Relaxed structures: Pnma YAlO3(001) on Fd-3m Lu2Sn2O7(110)

2 cells of YAlO3(001) on 1 of Lu2Sn2O7(110), with [010] along [1-10]; the film is strained by −1.6% and −3.5% in the plane and +1.8% along its normal. The learned potential PET-MAD placed the film on the substrate, for up to three pairs of terminations. DFT then relaxed up to 6 Å on each side of the interface, with the rest of the substrate held and the rest of the film rigid, and the same atoms of each slab alone.

The interface (28 Al, 20 Lu, 154 O, 20 Sn and 28 Y atoms), relaxed in r2SCAN+rVV10:
250
Lattice="7.2409 0 0 0 10.2401 0 0 0 51.2" pbc="T T F"
O 1.722 7.585 6.662
O 5.515 7.587 6.664
Sn 7.239 8.691 6.858
Lu 3.616 8.933 6.97
O 1.474 10.149 6.997
O 5.764 10.148 6.998
O 3.619 0.837 8.009
Sn 1.728 1.209 8.525
Sn 5.511 1.209 8.525
O 7.24 2.201 8.452
O 3.618 5.101 8.513
O 7.238 5.31 8.724
Lu 1.815 6.453 8.67
Lu 5.422 6.455 8.666
O 0 8.06 8.731
O 3.619 7.937 8.759
O 2.063 2.606 9.974
O 5.174 2.607 9.972
O 1.659 0.01 10.155
O 5.583 0.01 10.154
Sn 3.62 3.919 10.201
Lu -0.001 3.9 10.28
Sn 0 9.012 10.473
O 2.054 5.109 10.713
O 5.184 5.111 10.713
Lu 3.622 8.85 10.666
O 1.563 7.726 10.782
O 5.678 7.727 10.783
Lu 1.83 1.363 12.224
Lu 5.411 1.359 12.227
O -0.001 2.585 12.201
O 3.62 2.962 12.159
O 0 9.955 12.245
O 3.619 0.043 12.305
O 7.239 5.459 12.282
Sn 1.794 6.372 12.27
Sn 5.445 6.373 12.27
O 3.619 7.306 12.3
O 2.05 5.12 13.829
O 5.191 5.12 13.829
O 1.571 7.68 13.829
O 5.67 7.68 13.829
Lu 0 3.84 14.069
Sn 3.62 3.84 14.069
Sn 0 8.96 14.069
Lu 3.62 8.96 14.069
O 1.571 0 14.308
O 5.67 0 14.308
O 2.05 2.56 14.308
O 5.191 2.56 14.308
O 3.62 0.338 15.879
Sn 1.81 1.28 15.879
Sn 5.431 1.28 15.879
O 0 2.221 15.879
O 3.62 4.782 15.879
O 0 5.12 15.879
Lu 1.81 6.4 15.879
Lu 5.431 6.4 15.879
O 3.62 7.68 15.879
O 0 8.019 15.879
O 1.571 0 17.45
O 5.67 0 17.45
O 2.05 2.56 17.45
O 5.191 2.56 17.45
Lu 0 3.84 17.689
Sn 3.62 3.84 17.689
Sn 0 8.96 17.689
Lu 3.62 8.96 17.689
O 2.05 5.12 17.928
O 5.191 5.12 17.928
O 1.571 7.68 17.928
O 5.67 7.68 17.928
O 3.626 0.032 19.429
O 3.624 7.315 19.447
Lu 1.83 1.344 19.482
Lu 5.404 1.352 19.493
O 7.237 2.57 19.512
O 0.006 5.443 19.468
Sn 1.797 6.379 19.478
Sn 5.452 6.372 19.481
O 7.235 9.956 19.511
O 3.619 2.929 19.578
O 2.067 5.125 21.025
O 5.2 5.101 21.029
O 1.581 7.721 20.994
O 5.688 7.723 20.962
Lu 3.65 8.819 21.07
Sn 0.007 9.002 21.28
Lu 7.233 3.932 21.403
O 1.698 0.016 21.519
Sn 3.622 3.922 21.507
O 5.551 10.237 21.566
O 5.174 2.607 21.715
O 2.009 2.655 21.692
O 0.03 5.327 22.943
Lu 1.851 6.451 23.031
O 3.669 7.942 22.993
O 7.22 8.016 23.018
Sn 1.704 1.26 23.1
Lu 5.436 6.429 23.107
Sn 5.465 1.22 23.163
O 3.623 5.115 23.196
O 7.2 2.192 23.277
O 3.569 1.055 23.807
O 1.431 10.069 24.462
O 5.645 10.037 24.592
Lu 3.471 9.146 24.713
Sn 7.191 8.693 24.871
O 1.784 7.52 25.077
O 5.729 7.238 25.206
O 0.049 3.403 26.819
O 3.86 3.399 26.814
O 3.815 8.745 26.79
O 0.046 8.756 26.881
O 1.965 0.294 27.258
O 1.955 5.186 27.271
Y 1.948 7.491 27.309
Y 1.956 2.562 27.477
Y 5.526 7.484 27.563
Y 5.574 2.514 27.761
Al 0.201 4.927 27.799
Al 3.699 4.916 27.804
O 5.57 0.236 27.947
O 5.567 5.189 27.899
Al 0.24 10.2 27.931
Al 3.675 10.169 27.919
O 0.353 6.62 28.691
O 3.55 6.62 28.684
O 0.428 1.51 28.903
O 3.481 1.499 28.908
O 0.393 4.117 29.389
O 3.508 4.112 29.39
O 3.501 9.237 29.406
O 0.413 9.251 29.413
O 5.574 7.789 29.904
O 5.575 2.689 29.992
Al 0.142 7.698 30.34
Al 3.765 7.697 30.349
Y 1.96 0.259 30.423
Al 0.147 2.592 30.416
Al 3.761 2.589 30.414
Y 5.575 4.966 30.391
Y 1.95 5.328 30.408
Y 5.575 10.063 30.418
O 1.954 7.56 30.778
O 1.953 2.519 30.854
O 4.077 1.106 31.53
O 7.073 1.108 31.531
O 4.071 6.219 31.479
O 7.078 6.221 31.482
O 4.074 3.663 31.943
O 7.074 3.665 31.943
O 4.07 8.765 31.93
O 7.076 8.765 31.929
O 1.956 5.053 32.605
O 1.956 10.173 32.605
Al 0.143 0.021 33.039
Al 3.764 0.021 33.038
Y 5.573 2.375 33.004
Al 0.143 5.141 33.039
Al 3.764 5.141 33.038
Y 5.573 7.495 33.004
Y 1.954 2.788 33.074
Y 1.954 7.908 33.074
O 5.572 0.109 33.472
O 5.572 5.229 33.472
O 3.453 1.506 34.148
O 3.453 6.626 34.148
O 0.455 1.499 34.153
O 0.455 6.619 34.153
O 0.454 4.059 34.554
O 3.454 4.067 34.559
O 0.454 9.179 34.554
O 3.454 9.187 34.559
O 5.573 2.666 35.234
O 5.573 7.786 35.234
Y 1.955 0.227 35.633
Y 1.955 5.348 35.633
Al 0.144 2.581 35.669
Al 3.764 2.581 35.669
Y 5.574 4.935 35.702
Al 0.144 7.701 35.669
Al 3.764 7.702 35.669
Y 5.574 10.055 35.702
O 1.956 2.495 36.102
O 1.956 7.615 36.102
O 4.074 1.097 36.777
O 7.074 1.103 36.782
O 4.074 6.217 36.777
O 7.074 6.223 36.782
O 4.075 3.657 37.188
O 7.073 3.663 37.184
O 4.075 8.777 37.188
O 7.073 8.783 37.184
O 1.956 5.053 37.864
O 1.956 10.173 37.864
Al 0.143 0.021 38.298
Al 3.764 0.021 38.297
Y 5.573 2.375 38.263
Y 1.954 2.788 38.333
Al 0.143 5.141 38.298
Al 3.764 5.141 38.297
Y 5.573 7.495 38.263
Y 1.954 7.908 38.333
O 5.572 0.109 38.731
O 5.572 5.229 38.731
O 0.448 1.505 39.401
O 3.461 1.508 39.398
O 0.448 6.625 39.401
O 3.461 6.629 39.398
O 0.472 4.059 39.81
O 3.434 4.062 39.813
O 0.472 9.179 39.81
O 3.434 9.182 39.813
O 5.574 2.698 40.495
O 5.574 7.818 40.495
Al 0.14 2.589 40.932
Al 3.768 2.59 40.932
Y 5.574 4.943 40.938
Al 0.14 7.71 40.932
Al 3.768 7.71 40.932
Y 5.574 10.063 40.938
Y 1.953 0.179 40.958
Y 1.953 5.299 40.958
O 1.954 2.453 41.371
O 1.954 7.573 41.371
O 4.058 1.092 41.976
O 7.087 1.094 41.979
O 4.058 6.212 41.976
O 7.087 6.214 41.979
O 7.146 3.729 42.449
O 7.146 8.849 42.449
O 4.005 3.727 42.452
O 4.005 8.847 42.452
Al 0.062 0.193 43.528
Al 3.85 0.192 43.528
O 1.955 4.988 43.49
Al 0.062 5.313 43.528
Al 3.85 5.312 43.528
O 1.955 10.108 43.49
Y 1.956 2.659 43.595
Y 1.956 7.779 43.595
Y 5.577 2.623 43.752
Y 5.577 7.743 43.752
O 5.577 4.912 44.114
O 5.577 10.032 44.114
O 0.217 1.736 44.502
O 3.696 1.735 44.502
O 0.217 6.856 44.502
O 3.696 6.855 44.502

The strained slab of Pnma YAlO3(001) alone (28 Al, 84 O and 28 Y atoms), relaxed in r2SCAN+rVV10:
140
Lattice="7.2409 0 0 0 10.2401 0 0 0 30.72" pbc="T T F"
O 0.074 3.425 6.526
O 3.835 3.425 6.526
O 0.074 8.545 6.526
O 3.835 8.545 6.526
O 1.955 0.242 6.909
O 1.955 5.362 6.91
Y 1.954 2.522 7.242
Y 1.955 7.642 7.242
Y 5.575 2.495 7.425
Y 5.575 7.615 7.425
O 5.575 0.162 7.535
Al 0.228 4.958 7.498
Al 3.682 4.959 7.499
O 5.575 5.283 7.535
Al 0.228 10.078 7.498
Al 3.681 10.079 7.498
O 0.385 1.427 8.568
O 3.525 1.428 8.567
O 0.385 6.547 8.568
O 3.525 6.548 8.567
O 0.436 4.062 9.047
O 3.475 4.063 9.047
O 0.437 9.182 9.046
O 3.475 9.183 9.047
O 5.575 2.694 9.651
O 5.576 7.815 9.65
Y 1.955 0.212 10.091
Al 0.149 2.567 10.09
Al 3.761 2.567 10.09
Y 5.576 4.978 10.074
Y 1.955 5.332 10.091
Al 0.149 7.687 10.09
Al 3.761 7.687 10.09
Y 5.576 10.098 10.074
O 1.955 2.464 10.524
O 1.955 7.584 10.524
O 4.091 1.097 11.21
O 7.061 1.099 11.213
O 4.091 6.217 11.21
O 7.061 6.219 11.213
O 4.072 3.655 11.619
O 7.078 3.656 11.617
O 4.072 8.775 11.619
O 7.079 8.776 11.617
O 1.957 5.05 12.298
O 1.957 10.17 12.298
Al 0.144 0.017 12.732
Al 3.765 0.018 12.731
Y 5.574 2.372 12.697
Al 0.144 5.137 12.732
Al 3.765 5.138 12.731
Y 5.574 7.492 12.697
Y 1.955 2.784 12.767
Y 1.955 7.904 12.767
O 5.574 0.105 13.165
O 5.574 5.225 13.165
O 0.456 1.495 13.847
O 3.454 1.502 13.841
O 0.456 6.615 13.847
O 3.454 6.622 13.841
O 0.455 4.056 14.247
O 0.455 9.176 14.247
O 3.455 4.063 14.252
O 3.455 9.183 14.252
O 5.574 2.662 14.928
O 5.574 7.782 14.928
Y 1.956 0.224 15.327
Y 1.956 5.344 15.327
Al 0.145 2.577 15.362
Al 3.765 2.578 15.362
Y 5.575 4.931 15.396
Al 0.145 7.697 15.362
Al 3.765 7.698 15.362
Y 5.575 10.051 15.396
O 1.957 2.491 15.795
O 1.957 7.611 15.795
O 4.075 1.093 16.471
O 7.075 1.099 16.475
O 4.075 6.213 16.471
O 7.075 6.219 16.475
O 4.076 3.654 16.881
O 7.074 3.659 16.877
O 4.076 8.774 16.881
O 7.074 8.779 16.877
O 1.957 5.05 17.557
O 1.957 10.17 17.557
Al 0.144 0.017 17.991
Al 3.765 0.018 17.99
Y 5.574 2.372 17.956
Y 1.955 2.784 18.026
Al 0.144 5.137 17.991
Al 3.765 5.138 17.99
Y 5.574 7.492 17.956
Y 1.955 7.904 18.026
O 5.574 0.105 18.424
O 5.574 5.225 18.424
O 0.449 1.501 19.095
O 3.462 1.505 19.092
O 0.449 6.622 19.095
O 3.462 6.625 19.092
O 0.473 4.056 19.503
O 3.435 4.058 19.507
O 0.473 9.176 19.503
O 3.435 9.178 19.507
O 5.575 2.694 20.189
O 5.575 7.814 20.189
Al 0.141 2.586 20.625
Al 3.769 2.586 20.626
Y 5.574 4.939 20.631
Al 0.141 7.706 20.625
Al 3.769 7.706 20.626
Y 5.574 10.059 20.631
Y 1.954 0.175 20.651
Y 1.954 5.295 20.651
O 1.955 2.449 21.065
O 1.955 7.569 21.065
O 4.059 1.088 21.669
O 7.088 1.091 21.672
O 4.059 6.208 21.669
O 7.088 6.211 21.672
O 4.006 3.723 22.145
O 7.147 3.725 22.143
O 4.006 8.844 22.145
O 7.147 8.845 22.143
Al 0.063 0.189 23.221
Al 3.851 0.189 23.221
O 1.956 4.984 23.183
Al 0.063 5.309 23.221
Al 3.851 5.309 23.221
O 1.956 10.104 23.183
Y 1.957 2.655 23.289
Y 1.957 7.775 23.289
Y 5.578 2.619 23.446
Y 5.578 7.739 23.446
O 5.578 4.908 23.807
O 5.578 10.028 23.807
O 0.218 1.732 24.195
O 3.696 1.732 24.195
O 0.218 6.852 24.195
O 3.696 6.852 24.195

The interface (28 Al, 20 Lu, 154 O, 20 Sn and 28 Y atoms), relaxed in r2SCAN+rVV10:
250
Lattice="7.2409 0 0 0 10.2401 0 0 0 51.2" pbc="T T F"
O 1.722 7.585 6.541
O 5.515 7.587 6.544
Sn 7.239 8.691 6.737
Lu 3.616 8.933 6.85
O 1.474 10.149 6.877
O 5.764 10.148 6.878
O 3.619 0.837 7.888
O 7.24 2.201 8.332
Sn 1.728 1.209 8.404
Sn 5.511 1.209 8.404
O 3.618 5.101 8.392
Lu 1.815 6.453 8.549
Lu 5.422 6.455 8.546
O 7.238 5.31 8.603
O 3.619 7.937 8.639
O 0 8.06 8.61
O 2.063 2.606 9.853
O 5.174 2.607 9.852
O 1.659 0.01 10.034
O 5.583 0.01 10.033
Sn 3.62 3.919 10.081
Lu -0.001 3.9 10.159
Sn 0 9.012 10.352
Lu 3.622 8.85 10.545
O 2.054 5.109 10.592
O 5.184 5.111 10.593
O 1.563 7.726 10.661
O 5.678 7.727 10.663
O 3.62 2.962 12.038
Lu 1.83 1.363 12.103
Lu 5.411 1.359 12.106
O -0.001 2.585 12.081
Sn 1.794 6.372 12.149
Sn 5.445 6.373 12.149
O 0 9.955 12.125
O 3.619 0.043 12.184
O 7.239 5.459 12.161
O 3.619 7.306 12.179
O 2.05 5.12 13.708
O 5.191 5.12 13.708
O 1.571 7.68 13.708
O 5.67 7.68 13.708
Lu 0 3.84 13.948
Sn 3.62 3.84 13.948
Sn 0 8.96 13.948
Lu 3.62 8.96 13.948
O 1.571 0 14.187
O 5.67 0 14.187
O 2.05 2.56 14.187
O 5.191 2.56 14.187
O 3.62 0.338 15.758
Sn 1.81 1.28 15.758
Sn 5.431 1.28 15.758
O 0 2.221 15.758
O 3.62 4.782 15.758
O 0 5.12 15.758
Lu 1.81 6.4 15.758
Lu 5.431 6.4 15.758
O 3.62 7.68 15.758
O 0 8.019 15.758
O 1.571 0 17.329
O 5.67 0 17.329
O 2.05 2.56 17.329
O 5.191 2.56 17.329
Lu 0 3.84 17.568
Sn 3.62 3.84 17.568
Sn 0 8.96 17.568
Lu 3.62 8.96 17.568
O 2.05 5.12 17.808
O 5.191 5.12 17.808
O 1.571 7.68 17.808
O 5.67 7.68 17.808
O 3.632 0.051 19.302
O 0 5.45 19.335
O 3.618 7.322 19.331
Lu 1.835 1.355 19.377
Lu 5.416 1.355 19.364
O 0.003 2.577 19.402
Sn 1.793 6.373 19.356
Sn 5.447 6.375 19.356
O 7.222 9.955 19.394
O 3.627 2.925 19.46
O 5.682 7.72 20.849
O 2.051 5.089 20.885
O 5.196 5.097 20.892
O 1.558 7.711 20.864
Lu 3.623 8.849 20.945
Sn 0.005 8.998 21.164
Lu 0 3.926 21.311
O 1.683 0.005 21.402
Sn 3.627 3.906 21.385
O 5.581 10.226 21.487
O 2.05 2.617 21.61
O 5.197 2.612 21.628
O 0 5.355 22.831
O 3.621 7.958 22.811
Lu 1.864 6.461 22.88
Lu 5.385 6.477 22.89
O 7.2 8.058 22.929
Sn 1.734 1.203 23.022
O 3.621 5.119 23.042
Sn 5.524 1.216 23.066
O 0.011 2.189 23.139
O 3.63 0.867 23.578
O 1.458 10.019 24.414
O 5.805 -0.001 24.731
Lu 3.535 9.072 24.655
Sn 0.013 8.628 24.817
O 1.846 7.392 24.896
O 5.419 7.526 24.9
O 3.384 0.14 26.454
O 3.64 5.628 26.54
O 0.171 2.142 26.595
O 0.209 8.024 26.729
Y 5.463 1.065 26.907
Y 1.655 6.236 26.984
O 5.07 3.223 27.131
O 6.955 5.287 27.058
Y 5.383 6.77 27.054
Al 6.851 3.592 27.446
O 5.339 9.046 27.504
Y 1.899 1.523 27.69
O 2.003 3.928 27.773
Al 3.782 4.257 27.809
Al 3.594 9.406 28.003
Al 7.231 9.119 28.082
O 1.785 9.434 28.233
O 6.862 0.519 28.763
O 4.014 0.619 28.921
O 4.412 5.571 28.914
O 7.022 3.297 29.24
O 3.775 3.202 29.424
O 3.775 8.206 29.352
O 6.99 8.148 29.494
O 1.725 6.46 29.679
O 1.787 1.662 29.92
Y 1.806 4.015 30.242
Al 0 1.62 30.335
Al 3.708 6.628 30.29
Al 3.633 1.655 30.387
Y 5.393 9.523 30.382
Y 5.402 4.209 30.462
Al 0.053 6.732 30.542
Y 1.854 9.017 30.49
O 5.466 1.59 30.832
O 5.512 6.575 30.88
O 0.3 0.092 31.484
O 3.352 0.106 31.513
O 0.343 5.227 31.522
O 3.324 5.223 31.497
O 0.335 2.668 31.898
O 3.309 7.757 31.88
O 3.35 2.633 31.971
O 0.406 7.775 31.97
O 5.461 4.041 32.612
O 5.461 9.161 32.612
Y 1.837 1.363 33.012
Al 0.028 4.129 33.045
Al 3.648 4.129 33.046
Y 1.837 6.483 33.012
Al 0.028 9.249 33.045
Al 3.648 9.249 33.046
Y 5.458 1.775 33.081
Y 5.458 6.895 33.081
O 1.836 4.217 33.48
O 1.836 9.337 33.48
O 3.96 0.486 34.161
O 6.958 0.493 34.155
O 3.96 5.606 34.161
O 6.958 5.614 34.155
O 3.959 3.047 34.561
O 6.959 3.054 34.567
O 3.959 8.167 34.561
O 6.959 8.174 34.567
O 1.837 1.654 35.242
O 1.837 6.774 35.242
Y 5.46 4.335 35.641
Y 5.46 9.455 35.641
Al 0.028 1.569 35.677
Al 3.648 1.568 35.676
Y 1.838 3.923 35.71
Al 0.028 6.689 35.677
Al 3.648 6.688 35.676
Y 1.838 9.043 35.71
O 5.461 1.483 36.109
O 5.461 6.603 36.109
O 0.338 0.084 36.785
O 3.338 0.091 36.79
O 0.338 5.204 36.785
O 3.338 5.211 36.79
O 0.339 2.645 37.195
O 3.337 2.65 37.191
O 0.339 7.765 37.195
O 3.337 7.771 37.191
O 5.461 4.041 37.871
O 5.461 9.161 37.871
Y 1.837 1.363 38.271
Y 5.458 1.775 38.34
Al 0.028 4.129 38.304
Al 3.648 4.129 38.305
Y 1.837 6.483 38.271
Y 5.458 6.895 38.34
Al 0.028 9.249 38.304
Al 3.648 9.249 38.305
O 1.836 4.217 38.739
O 1.836 9.337 38.739
O 6.96 0.517 39.387
O 6.96 5.637 39.387
O 3.958 0.422 39.494
O 3.958 5.542 39.494
O 4 2.992 39.728
O 4 8.112 39.728
O 6.975 3.087 39.86
O 6.975 8.207 39.86
O 1.827 1.624 40.5
O 1.827 6.744 40.5
Al 0.032 1.588 40.935
Al 3.648 1.588 40.929
Al 0.032 6.708 40.935
Al 3.648 6.708 40.929
Y 1.847 4.014 40.96
Y 5.431 4.288 40.974
Y 1.847 9.134 40.96
Y 5.431 9.409 40.974
O 5.468 1.518 41.355
O 5.468 6.639 41.355
O 0.263 0.074 41.972
O 0.263 5.194 41.972
O 3.303 2.841 42.17
O 3.303 7.961 42.17
O 3.413 0.24 42.284
O 3.413 5.36 42.284
O 0.302 2.69 42.591
O 0.302 7.81 42.591
O 5.457 4.11 43.458
O 5.457 9.23 43.458
Y 5.547 1.593 43.597
Al 3.607 3.851 43.589
Al 0.133 4.315 43.561
Y 5.547 6.714 43.597
Al 3.607 8.971 43.589
Al 0.133 9.435 43.561
Y 1.928 1.467 43.71
Y 1.928 6.587 43.71
O 1.907 4.215 44.06
O 1.907 9.336 44.06
O 7.216 0.71 44.568
O 3.767 2.302 44.613
O 7.216 5.83 44.568
O 3.767 7.422 44.613

The strained slab of Pnma YAlO3(001) alone (28 Al, 84 O and 28 Y atoms), relaxed in r2SCAN+rVV10:
140
Lattice="7.2409 0 0 0 10.2401 0 0 0 32" pbc="T T F"
O 3.546 0.825 7.068
O 0.091 2.426 7.107
O 3.546 5.945 7.068
O 0.091 7.546 7.107
O 5.405 4.052 7.616
O 5.405 9.172 7.615
Y 5.391 1.661 7.953
Y 5.391 6.781 7.953
Y 1.772 1.552 8.072
Al 7.176 3.937 8.111
Al 3.701 4.403 8.083
Y 1.772 6.672 8.072
Al 7.176 9.057 8.111
Al 3.701 9.523 8.082
O 1.847 4.143 8.209
O 1.847 9.263 8.209
O 7.009 0.442 9.085
O 7.009 5.562 9.085
O 3.886 2.874 9.352
O 3.885 7.994 9.351
O 3.982 0.269 9.521
O 3.982 5.389 9.52
O 7.041 3.059 9.693
O 7.041 8.179 9.693
O 1.834 1.618 10.313
O 1.834 6.738 10.313
Al 3.653 1.548 10.741
Al 0.032 1.551 10.737
Y 1.877 3.984 10.689
Y 5.457 4.229 10.718
Al 0.032 6.672 10.737
Al 3.653 6.668 10.74
Y 1.878 9.105 10.689
Y 5.457 9.349 10.718
O 5.473 1.522 11.158
O 5.473 6.642 11.158
O 0.325 0.054 11.807
O 0.325 5.174 11.807
O 3.299 0.157 11.951
O 3.299 5.277 11.95
O 3.349 2.731 12.16
O 3.349 7.851 12.159
O 0.341 2.629 12.277
O 0.341 7.749 12.277
O 5.466 4.048 12.936
O 5.466 9.168 12.936
Y 1.843 1.37 13.336
Y 1.843 6.49 13.336
Y 5.464 1.782 13.406
Al 0.034 4.136 13.37
Al 3.654 4.135 13.37
Y 5.464 6.902 13.406
Al 0.034 9.256 13.37
Al 3.654 9.255 13.37
O 1.842 4.223 13.804
O 1.842 9.344 13.804
O 3.966 0.493 14.485
O 6.963 0.5 14.479
O 3.966 5.613 14.485
O 6.963 5.62 14.479
O 3.965 3.053 14.886
O 6.964 3.061 14.891
O 3.965 8.174 14.886
O 6.964 8.181 14.891
O 1.842 1.66 15.566
O 1.842 6.78 15.566
Al 0.034 1.576 16.001
Al 3.654 1.575 16.001
Y 1.844 3.929 16.034
Y 5.466 4.342 15.965
Al 0.034 6.696 16.001
Al 3.654 6.695 16.001
Y 1.844 9.049 16.034
Y 5.466 9.462 15.965
O 5.466 1.489 16.433
O 5.466 6.609 16.433
O 0.344 0.091 17.109
O 3.344 0.097 17.114
O 0.344 5.211 17.109
O 3.344 5.217 17.114
O 0.344 2.651 17.519
O 3.343 2.657 17.516
O 0.344 7.771 17.519
O 3.343 7.777 17.516
O 5.466 4.048 18.195
O 5.466 9.168 18.195
Y 1.843 1.37 18.595
Al 0.034 4.136 18.629
Al 3.654 4.135 18.629
Y 1.843 6.49 18.595
Al 0.034 9.256 18.629
Al 3.654 9.255 18.629
Y 5.464 1.782 18.665
Y 5.464 6.902 18.665
O 1.842 4.223 19.063
O 1.842 9.344 19.063
O 6.965 0.523 19.711
O 6.965 5.643 19.711
O 3.963 0.428 19.818
O 3.963 5.548 19.818
O 4.005 2.998 20.052
O 4.005 8.119 20.052
O 6.981 3.094 20.184
O 6.981 8.214 20.184
O 1.833 1.631 20.825
O 1.833 6.751 20.825
Al 0.037 1.594 21.259
Al 3.654 1.594 21.253
Y 1.853 4.021 21.284
Y 5.437 4.295 21.298
Al 0.037 6.714 21.259
Al 3.654 6.714 21.253
Y 1.853 9.141 21.284
Y 5.437 9.415 21.298
O 5.474 1.525 21.679
O 5.474 6.645 21.679
O 0.268 0.081 22.296
O 0.268 5.201 22.296
O 3.308 2.848 22.494
O 3.308 7.968 22.494
O 3.419 0.246 22.608
O 3.419 5.366 22.608
O 0.308 2.696 22.916
O 0.308 7.816 22.916
O 5.463 4.117 23.782
O 5.463 9.237 23.782
Y 5.552 1.6 23.921
Al 3.613 3.858 23.913
Al 0.139 4.321 23.885
Y 5.552 6.72 23.921
Al 3.613 8.978 23.913
Al 0.139 9.441 23.885
Y 1.934 1.473 24.034
Y 1.934 6.593 24.034
O 1.913 4.222 24.384
O 1.913 9.342 24.384
O 7.222 0.717 24.892
O 3.773 2.309 24.938
O 7.222 5.837 24.892
O 3.773 7.429 24.938
